Relaxed structures from a DFT study of gaseous GaMe2(OtBu); name: (tert-butoxo)dimethylgallium

They can include metastable forms and fragments. An ion may have rearranged or come apart. Learned potentials proposed many of the starting structures.

The neutral form of GaMe2(OtBu) (6 C, 1 Ga, 15 H and 1 O atoms, singlet), relaxed in ωB97X-D3(BJ):
23
pbc="F F F"
Ga -1.624 0.349 0.051
C -3.352 -0.519 0.354
H -3.232 -1.608 0.444
H -3.817 -0.142 1.279
H -4.052 -0.306 -0.47
C -1.328 2.249 -0.351
H -0.406 2.642 0.101
H -2.177 2.857 -0.003
H -1.246 2.386 -1.442
C 1.433 0.079 -1.304
C 1.121 -0.605 0.033
C 1.789 -1.982 0.083
C 1.607 0.256 1.205
O -0.278 -0.835 0.155
H 1.037 -0.525 -2.136
H 2.519 0.196 -1.448
H 0.978 1.08 -1.351
H 1.424 -2.609 -0.745
H 1.539 -2.486 1.029
H 2.886 -1.9 0.006
H 1.353 -0.231 2.159
H 1.13 1.249 1.184
H 2.698 0.405 1.169

The cation of GaMe2(OtBu) (6 C, 1 Ga, 15 H and 1 O atoms, charge +1, doublet), relaxed in ωB97X-D3(BJ):
23
pbc="F F F"
Ga -1.837 0.298 -0.005
C -2.626 -1.019 1.161
H -2.067 -1.066 2.109
H -3.67 -0.759 1.384
H -2.593 -2.013 0.69
C -1.9 2.018 -0.875
H -1.185 2.709 -0.403
H -2.907 2.452 -0.794
H -1.637 1.917 -1.939
C 1.695 0.613 -1.202
C 1.091 -0.414 -0.162
C 1.866 -1.734 -0.251
C 1.054 0.191 1.239
O -0.183 -0.593 -0.679
H 1.68 0.19 -2.214
H 2.734 0.776 -0.879
H 1.146 1.564 -1.177
H 1.845 -2.131 -1.276
H 1.421 -2.475 0.43
H 2.91 -1.564 0.048
H 0.589 -0.511 1.948
H 0.502 1.148 1.249
H 2.071 0.404 1.598

The anion of GaMe2(OtBu) (6 C, 1 Ga, 15 H and 1 O atoms, charge -1, doublet), relaxed in ωB97X-D3(BJ):
23
pbc="F F F"
Ga 0.359 -1.456 -0.895
C -1.389 -1.453 -1.939
H -2.283 -1.532 -1.299
H -1.463 -0.513 -2.519
H -1.403 -2.298 -2.651
C 1.965 -1.641 -2.11
H 1.932 -2.582 -2.689
H 2.907 -1.621 -1.538
H 1.981 -0.795 -2.823
C 0.208 2.335 0.947
C -0.008 0.811 0.98
C 0.62 0.239 2.266
C -1.52 0.517 0.981
O 0.622 0.273 -0.142
H -0.242 2.753 0.031
H -0.239 2.837 1.824
H 1.288 2.554 0.924
H 0.495 -0.856 2.279
H 1.701 0.455 2.275
H 0.163 0.664 3.178
H -2.027 0.993 1.84
H -1.974 0.888 0.048
H -1.693 -0.57 1.031
